Relaxed structures: Fm-3m CoSi2(110) on F-43m CdS(110)

4 cells of CoSi2(110) on 3 of CdS(110), with [1-10] along [1-1-2]; the film is strained by −4.4% and −4.4% in the plane and +3.2% along its normal. The learned potential PET-MAD placed the film on the substrate, for up to three pairs of terminations. DFT then relaxed up to 6 Å on each side of the interface, with the rest of the substrate held and the rest of the film rigid, and the same atoms of each slab alone.

The interface (33 Cd, 28 Co, 33 S and 56 Si atoms), relaxed in r2SCAN+rVV10:
150
Lattice="4.1451 5.862 0 -8.2902 5.862 0 0 0 48" pbc="T T F"
S -2.065 1.59 6.694
S -6.21 7.452 6.694
S -2.065 7.452 6.694
Cd 0.007 0.443 7.343
Cd -4.138 6.305 7.343
Cd 0.007 6.305 7.343
Cd -2.067 2.965 8.791
Cd 2.078 2.965 8.791
Cd -2.067 8.827 8.791
S -4.14 4.418 8.96
S 0.005 4.418 8.96
S -4.14 10.28 8.96
S -2.069 1.511 10.931
S -6.214 7.373 10.931
S -2.069 7.373 10.931
Cd 0.003 0.048 11.026
Cd -4.142 5.91 11.026
Cd 0.003 5.91 11.026
Cd -2.072 2.931 13.036
Cd 2.072 2.931 13.036
S -4.145 4.396 13.036
S 0 4.397 13.036
Cd -2.072 8.793 13.036
S -4.145 10.258 13.036
Cd 0 0 15.108
S -2.073 1.466 15.108
Cd -4.145 5.862 15.108
Cd 0 5.862 15.108
S -6.218 7.327 15.108
S -2.073 7.328 15.108
Cd -2.072 2.931 17.181
Cd 2.072 2.931 17.181
S -4.145 4.396 17.181
S 0 4.397 17.181
Cd -2.072 8.793 17.181
S -4.145 10.258 17.181
Cd 0 0 19.253
S -2.073 1.466 19.253
Cd -4.145 5.862 19.253
Cd 0 5.862 19.253
S -6.218 7.327 19.253
S -2.073 7.328 19.253
Cd -2.072 2.931 21.326
Cd 2.072 2.931 21.326
S -4.145 4.396 21.326
S 0 4.397 21.326
Cd -2.072 8.793 21.326
S -4.145 10.258 21.326
Cd -4.149 5.942 23.333
S -6.293 7.27 23.341
S -2.023 7.303 23.347
Cd 0.066 5.891 23.369
Cd 4.048 5.883 23.373
S -2.075 1.583 23.501
S -4.258 9.926 25.125
Cd -1.947 8.855 25.342
Cd 1.893 2.717 25.51
Cd -2.042 3.192 25.499
S 0.092 4.504 25.495
S -4.143 4.559 25.451
S -6.745 7.014 27.424
S -2.039 7.463 27.409
Cd -4.239 10.738 27.42
Cd -4.415 5.859 27.619
Cd 0.06 5.915 27.573
S -2.16 1.798 27.709
Co 1.09 1.753 29.601
Co -1.185 7.616 29.559
Si -1.068 1.047 29.672
Si -3.18 2.509 29.685
Co 3.03 4.662 29.747
Si -5.364 3.99 29.783
Si 0.887 4.017 29.762
Co -3.297 4.716 29.796
Si -3.265 6.911 29.85
Si -5.112 8.34 29.847
Si -1.168 5.318 29.86
Si -7.313 5.37 29.903
Co -2.134 1.736 31.525
Si -0.005 2.446 31.608
Si -0.117 6.909 31.577
Si -2.217 3.952 31.69
Co -0.103 4.675 31.718
Si 2.016 5.369 31.68
Si -6.303 6.933 31.661
Si -2.077 8.316 31.655
Si -4.274 9.833 31.716
Co -6.303 4.683 31.767
Si -4.203 5.386 31.758
Co -4.18 7.614 31.79
Si -1.148 1.048 33.562
Co 0.96 1.744 33.597
Si -3.119 2.425 33.571
Si -5.274 3.946 33.645
Si 0.922 3.964 33.617
Co -3.167 4.648 33.646
Co 3.03 4.688 33.638
Si -1.067 5.376 33.646
Co -1.077 7.593 33.584
Si -7.3 5.391 33.667
Si -3.185 6.878 33.666
Si -5.223 8.318 33.662
Co -2.134 1.735 35.558
Si -0.027 2.442 35.558
Si -2.168 3.957 35.558
Co -6.279 4.666 35.558
Co -0.061 4.666 35.558
Si -4.172 5.373 35.558
Si 2.046 5.373 35.558
Si -6.313 6.888 35.558
Si -0.096 6.888 35.558
Co -4.206 7.597 35.558
Si -2.099 8.304 35.558
Si -4.241 9.819 35.558
Si -1.127 1.021 37.455
Co 0.973 1.732 37.516
Si -3.141 2.444 37.453
Si -5.272 3.952 37.455
Si 0.945 3.952 37.455
Co -3.172 4.663 37.516
Co 3.046 4.663 37.516
Si -7.286 5.375 37.453
Si -1.068 5.375 37.453
Si -3.2 6.883 37.455
Co -1.099 7.594 37.516
Si -5.213 8.306 37.453
Co -2.136 1.737 39.332
Co -6.281 4.668 39.332
Co -0.063 4.668 39.332
Co -4.208 7.599 39.332
Si -0.024 2.443 39.456
Si -2.172 3.962 39.456
Si -4.169 5.374 39.456
Si 2.049 5.374 39.456
Si -6.317 6.893 39.456
Si -0.099 6.893 39.456
Si -2.096 8.305 39.456
Si -4.245 9.824 39.456
Si -1.161 1.047 41.322
Si -3.109 2.423 41.322
Si -5.306 3.978 41.322
Si 0.912 3.978 41.322
Si -7.254 5.354 41.322
Si -1.036 5.354 41.322
Si -3.233 6.909 41.322
Si -5.181 8.285 41.322
Co 0.974 1.735 41.357
Co -3.171 4.666 41.357
Co 3.046 4.666 41.357
Co -1.099 7.597 41.357

The strained slab of Fm-3m CoSi2(110) alone (28 Co and 56 Si atoms), relaxed in r2SCAN+rVV10:
84
Lattice="4.1451 5.862 0 -8.2902 5.862 0 0 0 25.6" pbc="T T F"
Co 0.96 1.767 6.927
Co -3.19 4.692 6.927
Co 3.028 4.692 6.927
Co -1.113 7.629 6.927
Si -1.19 1.084 6.99
Si -3.106 2.439 6.99
Si -5.342 4.02 6.99
Si 0.876 4.02 6.99
Si -7.258 5.375 6.99
Si -1.04 5.375 6.99
Si -3.262 6.946 6.99
Si -5.178 8.301 6.99
Si -0.031 2.465 8.869
Si -2.198 3.994 8.869
Si -4.178 5.394 8.869
Si 2.04 5.394 8.869
Si -6.342 6.927 8.869
Si -0.124 6.927 8.869
Si -2.104 8.327 8.869
Si -4.271 9.856 8.869
Co -2.149 1.763 8.982
Co -6.298 4.696 8.982
Co -0.08 4.696 8.982
Co -4.222 7.625 8.982
Co 0.958 1.764 10.834
Co -3.187 4.694 10.834
Co 3.03 4.694 10.834
Co -1.114 7.626 10.834
Si -1.151 1.057 10.881
Si -3.149 2.47 10.88
Si -5.298 3.989 10.88
Si 0.92 3.989 10.88
Si -7.295 5.402 10.881
Si -1.078 5.402 10.881
Si -3.224 6.919 10.881
Si -5.222 8.332 10.88
Co -2.151 1.764 12.8
Si -0.044 2.472 12.8
Si -2.185 3.986 12.8
Co -6.296 4.695 12.8
Co -0.078 4.695 12.8
Si -4.189 5.402 12.8
Si 2.029 5.402 12.8
Si -6.33 6.917 12.8
Si -0.113 6.917 12.8
Co -4.223 7.626 12.8
Si -2.116 8.334 12.8
Si -4.258 9.848 12.8
Si -1.144 1.051 14.697
Si -3.158 2.474 14.695
Si -5.289 3.982 14.697
Si 0.928 3.982 14.697
Si -7.303 5.404 14.695
Si -1.085 5.404 14.695
Si -3.217 6.913 14.697
Si -5.23 8.335 14.695
Co 0.956 1.762 14.758
Co -3.189 4.693 14.758
Co 3.029 4.693 14.758
Co -1.116 7.624 14.758
Co -2.153 1.766 16.574
Co -6.298 4.697 16.574
Co -0.08 4.697 16.574
Co -4.225 7.628 16.574
Si -0.041 2.472 16.698
Si -2.189 3.991 16.698
Si -4.186 5.403 16.698
Si 2.032 5.403 16.698
Si -6.334 6.922 16.698
Si -0.116 6.922 16.698
Si -2.114 8.334 16.698
Si -4.262 9.853 16.698
Si -1.178 1.077 18.564
Co 0.957 1.764 18.599
Si -3.126 2.452 18.564
Si -5.323 4.008 18.564
Si 0.895 4.008 18.564
Co -3.188 4.695 18.599
Co 3.029 4.695 18.599
Si -7.271 5.383 18.564
Si -1.053 5.383 18.564
Si -3.25 6.939 18.564
Co -1.116 7.626 18.599
Si -5.198 8.314 18.564
